Relaxed structures: I-43d Cu15Si4(110) on P-4m2 InGaP2(112) [zincblende (110)]

2 cells of Cu15Si4(110) on 3 of InGaP2(112), with [001] along [20-1]; the film is strained by +2.4% and +1.8% in the plane and −1.5% along its normal. The learned potential PET-MAD placed the film on the substrate, for up to three pairs of terminations. DFT then relaxed up to 6 Å on each side of the interface, with the rest of the substrate held and the rest of the film rigid, and the same atoms of each slab alone.

The interface (120 Cu, 33 Ga, 33 In, 66 P and 32 Si atoms), relaxed in r2SCAN+rVV10:
284
Lattice="5.6352 8.0219 0 -11.2703 8.0219 0 0 0 48" pbc="T T F"
P -1.456 1.657 6.735
P -7.092 9.679 6.735
P -1.456 9.679 6.735
P -7.317 5.893 6.89
P -1.682 5.893 6.89
P 3.953 5.893 6.89
In -0.378 3.819 7.398
In -6.013 11.841 7.398
In -0.378 11.841 7.398
Ga -6.036 7.747 7.464
Ga -0.401 7.747 7.464
Ga 5.234 7.747 7.464
In -8.452 9.8 8.911
In -2.817 9.8 8.911
In 2.818 9.8 8.911
Ga -2.827 5.791 8.987
Ga 2.808 5.791 8.987
P -9.868 7.706 8.954
P -4.233 7.706 8.954
P 1.402 7.706 8.954
Ga -2.827 13.812 8.987
P -4.222 3.874 9.132
P 1.413 3.874 9.132
P -4.222 11.896 9.132
P -7.05 5.732 10.934
P -1.415 5.732 10.934
P -7.05 13.754 10.934
P -1.452 1.892 11.084
Ga -0.019 3.798 11.055
In -5.652 7.838 11.06
In -0.017 7.838 11.06
P -7.087 9.914 11.084
P -1.452 9.914 11.084
Ga -5.654 11.82 11.055
Ga -0.019 11.82 11.055
In -5.652 15.859 11.06
P -4.226 3.742 12.95
P 1.409 3.742 12.95
In -2.818 5.833 13.035
In 2.818 5.833 13.035
Ga -8.453 9.844 13.035
Ga -2.818 9.844 13.035
Ga 2.818 9.844 13.035
P -4.226 11.764 12.95
In -2.818 13.855 13.035
P -9.862 7.925 13.12
P -4.226 7.925 13.12
P 1.409 7.925 13.12
P -1.409 1.762 14.955
In 0 3.854 15.04
Ga -5.635 7.865 15.04
Ga 0 7.865 15.04
P -7.044 9.784 14.955
P -1.409 9.784 14.955
In -5.635 11.876 15.04
In 0 11.876 15.04
Ga -5.635 15.887 15.04
P -7.044 5.945 15.125
P -1.409 5.945 15.125
P -7.044 13.967 15.125
Ga -2.818 5.886 17.046
Ga 2.818 5.886 17.046
P -9.861 7.805 16.961
P -4.226 7.805 16.961
P 1.409 7.805 16.961
In -8.453 9.896 17.046
In -2.818 9.896 17.046
In 2.818 9.896 17.046
Ga -2.818 13.907 17.046
P -4.226 3.966 17.13
P 1.409 3.966 17.13
P -4.226 11.988 17.13
P -7.044 5.826 18.966
P -1.409 5.826 18.966
P -7.044 13.848 18.966
P -1.409 1.987 19.136
Ga 0 3.906 19.051
In -5.635 7.917 19.051
In 0 7.917 19.051
P -7.044 10.009 19.136
P -1.409 10.009 19.136
Ga -5.635 11.928 19.051
Ga 0 11.928 19.051
In -5.635 15.939 19.051
P -4.226 3.846 20.971
P 1.409 3.846 20.971
P -4.226 11.868 20.971
In -2.818 5.938 21.056
In 2.818 5.938 21.056
P -9.862 8.029 21.141
P -4.226 8.029 21.141
P 1.409 8.029 21.141
Ga -8.453 9.949 21.056
Ga -2.818 9.949 21.056
Ga 2.818 9.949 21.056
In -2.818 13.96 21.056
P -1.437 1.848 22.992
Ga -5.661 8.009 23.006
P -7.091 9.88 22.966
P -1.368 9.868 22.983
In -5.68 11.955 23.031
In -0.01 11.984 23.044
In 0.012 3.91 23.056
P -1.327 6.043 23.069
P -7.026 6.073 23.109
Ga 0.062 7.96 23.11
Ga -5.669 15.984 23.077
P 4.199 6.032 23.233
P -4.178 7.955 24.838
Ga -2.803 6.06 24.884
Ga -2.879 13.993 24.94
P -4.121 4.097 25.047
P -9.939 7.861 25.05
P -4.182 12.067 25.042
P 1.414 7.868 25.115
In -8.433 9.902 25.107
In -2.729 10.015 25.102
In 2.839 9.966 25.134
P 1.421 3.989 25.151
Ga 2.793 5.94 25.209
Ga -5.605 4.185 26.825
Ga -0.238 4.155 26.806
P -7.177 5.909 26.812
P -1.602 6.045 26.859
In -5.558 7.801 26.882
P -6.801 10.059 27.028
Ga -5.273 11.84 27.11
P -1.187 10.078 27.214
P -1.48 2.111 27.3
In 0.204 7.892 27.402
In -10.903 8.323 27.379
P 3.485 5.481 27.606
Cu -5.602 13.645 28.621
Cu 1.479 4.676 28.673
Cu -2.767 5.572 28.728
Cu -8.038 10.867 28.736
Cu -1.592 12.806 28.732
Cu 0.466 10.855 28.826
Cu 2.441 9.214 28.886
Si 3.813 7.265 29.039
Cu -6.351 9.045 29.129
Cu -0.951 3.674 29.201
Si -4.505 7.267 29.177
Cu -3.921 11.861 29.268
Si -1.959 10.245 29.422
Si 1.128 2.192 29.539
Si -0.359 6.155 29.647
Si -3.278 14.222 29.679
Cu -10.772 7.704 29.879
Cu -4.894 5.02 30.014
Cu -2.288 7.778 30.041
Si -3.195 3.344 30.128
Cu -7.625 12.998 30.149
Cu 0.072 8.556 30.165
Cu -4.093 9.465 30.224
Si -5.992 11.239 30.244
Cu -1.16 1.423 30.341
Cu -6.624 6.793 30.384
Cu 1.863 6.768 30.403
Cu -8.508 8.443 30.488
Cu -2.101 12.184 30.93
Cu 0.722 4.233 30.96
Cu -2.122 5.404 31.055
Cu -5.065 13.432 31.081
Cu -8.336 10.844 31.195
Cu 0.065 10.869 31.234
Cu 4.12 7.062 31.384
Cu 2.182 9.335 31.436
Cu -4.378 7.016 31.472
Cu -6.256 9.23 31.539
Cu -2.075 9.798 31.827
Cu 0.765 1.837 31.869
Cu -1.531 3.163 32.018
Cu 0.046 6.426 32.021
Cu -4.312 11.196 32.038
Cu -8.387 6.288 32.06
Si -6.005 5.196 32.298
Si 2.46 5.196 32.315
Cu -3.81 4.159 32.367
Cu -6.63 12.114 32.453
Cu -4.887 15.478 32.543
Cu -2.139 7.429 32.658
Si 0.073 8.857 32.776
Si -8.387 8.865 32.874
Si -4.153 8.913 32.865
Si 4.298 8.91 32.871
Cu 2.13 7.471 33.147
Cu -6.353 7.445 33.229
Cu 0.402 4.199 33.405
Cu -2.379 12.147 33.389
Si -1.786 5.201 33.459
Si -4.593 13.229 33.467
Cu 4.302 6.351 33.71
Cu -8.623 11.149 33.703
Cu -0.115 11.149 33.723
Cu -4.175 6.321 33.755
Cu -6.33 9.871 33.894
Cu 2.121 9.87 33.863
Cu 0.71 1.25 34.231
Cu -2.108 9.272 34.231
Cu -8.565 6.978 34.384
Cu -0.112 6.978 34.384
Cu -1.324 2.838 34.541
Cu -4.142 10.86 34.541
Cu -6.313 5.37 34.693
Cu 2.14 5.371 34.693
Cu -3.493 4.242 34.851
Cu -6.31 12.264 34.851
Cu -4.345 8.462 35.193
Cu 4.108 8.462 35.193
Cu -2.379 6.765 35.381
Cu -8.363 9.363 35.371
Cu 0.09 9.363 35.371
Cu -5.197 14.787 35.381
Si 1.035 3.209 35.618
Si -1.782 11.231 35.618
Cu -0.674 4.943 35.702
Cu -3.492 12.965 35.702
Cu -6.617 7.66 35.885
Cu 1.836 7.66 35.885
Si -4.597 6.165 36.193
Si 3.856 6.165 36.193
Si -6.006 10.175 36.231
Si 2.447 10.175 36.231
Cu -8.032 11.692 36.514
Cu 0.421 11.692 36.514
Si -8.832 7.216 36.75
Si -0.38 7.216 36.75
Cu -10.533 8.983 36.698
Cu -2.08 8.983 36.698
Cu -0.954 2.8 37.046
Cu -3.772 10.822 37.046
Cu -7.012 5.317 37.065
Cu 1.441 5.317 37.065
Cu -2.98 4.451 37.309
Cu -5.797 12.473 37.309
Cu -4.902 8.234 37.559
Cu 3.551 8.234 37.559
Cu -2.792 6.864 37.813
Cu -7.784 9.483 37.761
Cu 0.669 9.483 37.761
Cu -5.609 14.885 37.813
Cu 1.321 3.01 38.039
Cu -1.497 11.032 38.039
Cu -0.756 5.322 38.187
Cu -3.574 13.344 38.187
Cu -4.972 5.799 38.432
Cu 3.481 5.799 38.432
Cu -7.112 7.237 38.537
Cu 1.341 7.237 38.537
Cu -2.773 2.322 38.593
Cu -5.59 10.344 38.593
Si -0.363 1.187 38.879
Cu -9.455 8.108 38.912
Cu -1.003 8.108 38.912
Si -3.181 9.209 38.879
Cu -4.863 3.495 39.411
Cu -7.68 11.517 39.411
Si -2.792 4.765 39.731
Si 1.403 4.844 39.712
Si -5.61 12.787 39.731
Si -1.414 12.866 39.712
Cu -0.651 3.417 39.786
Cu -3.469 11.438 39.786
Cu -5.203 8.186 40.08
Cu 3.25 8.186 40.08
Si -7.46 9.195 40.196
Si 0.993 9.195 40.196
Cu 1.623 2.348 40.331
Cu -2.945 7.078 40.307
Cu -1.194 10.37 40.331
Cu -5.762 15.1 40.307
Cu -0.793 5.801 40.562
Cu -3.611 13.823 40.562
Cu -4.964 5.684 40.76
Cu 3.489 5.684 40.76
Cu -2.78 2.588 40.913
Cu -5.597 10.61 40.913
Cu -7.139 6.927 40.951
Cu 1.314 6.927 40.951
Cu -0.47 1.335 41.18
Cu -3.287 9.357 41.18
Cu -9.336 8.146 41.313
Cu -0.884 8.146 41.313

The strained slab of I-43d Cu15Si4(110) alone (120 Cu and 32 Si atoms), relaxed in r2SCAN+rVV10:
152
Lattice="5.6352 8.0219 0 -11.2703 8.0219 0 0 0 25.6" pbc="T T F"
Cu 1.447 4.487 6.558
Cu -2.727 5.493 6.583
Cu -1.369 12.507 6.561
Cu -5.547 13.514 6.588
Si -4.499 7.13 6.744
Si 3.952 7.13 6.747
Cu -7.983 10.691 6.702
Cu 0.472 10.69 6.705
Cu -6.16 8.899 6.85
Cu 2.293 8.898 6.854
Cu -0.901 3.755 7.099
Cu -3.721 11.775 7.096
Si 1.051 2.18 7.208
Si -0.376 6.139 7.235
Si -1.767 10.203 7.21
Si -3.192 14.16 7.234
Cu -10.709 7.702 7.582
Cu -2.256 7.704 7.58
Si -3.092 3.213 7.708
Si -5.912 11.234 7.711
Cu -4.8 4.931 7.822
Cu -7.622 12.951 7.822
Cu -1.177 1.364 7.898
Cu -6.593 6.652 7.889
Cu 1.858 6.651 7.894
Cu -3.995 9.386 7.896
Cu -8.434 8.498 8.033
Cu 0.018 8.498 8.039
Cu 0.784 4.202 8.812
Cu -2.044 12.23 8.813
Cu -2.06 5.413 8.869
Cu -4.865 13.431 8.87
Cu -4.375 7.056 9.12
Cu 4.081 7.053 9.121
Cu -8.358 10.845 9.08
Cu 0.084 10.851 9.079
Cu -6.238 9.329 9.249
Cu 2.212 9.341 9.252
Cu 0.744 1.775 9.546
Cu -2.079 9.799 9.547
Cu -1.47 3.119 9.702
Cu -8.325 6.448 9.692
Cu 0.122 6.441 9.692
Cu -4.293 11.137 9.704
Si -5.924 5.237 10.024
Si 2.53 5.238 10.026
Cu -3.736 4.091 10.089
Cu -6.553 12.121 10.088
Cu -2.08 7.444 10.32
Cu -4.897 15.464 10.32
Si -8.377 8.866 10.556
Si -4.131 8.899 10.592
Si 0.074 8.867 10.556
Si 4.322 8.9 10.591
Cu -6.31 7.475 10.938
Cu 2.139 7.475 10.932
Cu 0.425 4.205 11.174
Si -1.752 5.206 11.208
Cu -2.393 12.227 11.175
Si -4.57 13.228 11.21
Cu -4.133 6.341 11.43
Cu 4.318 6.344 11.433
Cu -8.551 11.187 11.496
Cu -0.098 11.187 11.497
Cu -6.318 9.874 11.624
Cu 2.136 9.871 11.627
Cu 0.725 1.259 11.949
Cu -2.092 9.281 11.949
Cu -8.549 6.987 12.103
Cu -0.096 6.987 12.103
Cu -1.309 2.847 12.26
Cu -4.127 10.869 12.26
Cu -6.297 5.379 12.412
Cu 2.155 5.379 12.412
Cu -3.477 4.251 12.569
Cu -6.295 12.273 12.569
Cu -4.33 8.471 12.911
Cu 4.123 8.471 12.911
Cu -2.364 6.774 13.099
Cu -8.347 9.371 13.09
Cu 0.106 9.371 13.09
Cu -5.182 14.795 13.099
Si 1.051 3.218 13.336
Si -1.767 11.24 13.336
Cu -0.659 4.952 13.421
Cu -3.477 12.974 13.421
Cu -6.602 7.669 13.604
Cu 1.851 7.669 13.604
Si -4.582 6.174 13.911
Si 3.871 6.174 13.911
Si -5.99 10.184 13.95
Si 2.462 10.184 13.95
Cu -8.017 11.701 14.232
Cu 0.436 11.701 14.232
Cu -10.518 8.992 14.417
Cu -2.065 8.992 14.417
Si -8.817 7.225 14.468
Si -0.364 7.225 14.468
Cu -0.939 2.809 14.765
Cu -6.997 5.326 14.783
Cu 1.456 5.326 14.783
Cu -3.757 10.831 14.765
Cu -2.964 4.46 15.028
Cu -5.782 12.482 15.028
Cu -4.886 8.243 15.277
Cu 3.566 8.243 15.277
Cu -2.776 6.872 15.532
Cu -7.768 9.492 15.479
Cu 0.685 9.492 15.479
Cu -5.594 14.894 15.532
Cu 1.336 3.019 15.757
Cu -1.481 11.041 15.757
Cu -0.741 5.331 15.906
Cu -3.559 13.352 15.906
Cu -4.957 5.808 16.15
Cu 3.496 5.808 16.15
Cu -2.757 2.331 16.312
Cu -7.097 7.246 16.255
Cu 1.356 7.246 16.255
Cu -5.575 10.353 16.312
Si -0.348 1.196 16.597
Cu -9.44 8.117 16.631
Cu -0.987 8.117 16.631
Si -3.165 9.218 16.597
Cu -4.847 3.504 17.129
Cu -7.665 11.526 17.129
Si -2.777 4.774 17.449
Si 1.419 4.853 17.431
Si -5.594 12.796 17.449
Si -1.399 12.875 17.431
Cu -0.636 3.425 17.505
Cu -3.454 11.447 17.505
Cu -5.188 8.195 17.798
Cu 3.265 8.195 17.798
Si -7.445 9.204 17.915
Si 1.008 9.204 17.915
Cu 1.639 2.357 18.049
Cu -2.929 7.087 18.026
Cu -1.179 10.379 18.049
Cu -5.747 15.109 18.026
Cu -0.778 5.81 18.28
Cu -3.595 13.832 18.28
Cu -4.948 5.693 18.479
Cu 3.505 5.693 18.479
Cu -2.765 2.597 18.631
Cu -5.582 10.619 18.631
Cu -7.123 6.936 18.67
Cu 1.329 6.936 18.67
Cu -0.455 1.344 18.898
Cu -3.272 9.366 18.898
Cu -9.321 8.155 19.031
Cu -0.868 8.155 19.031
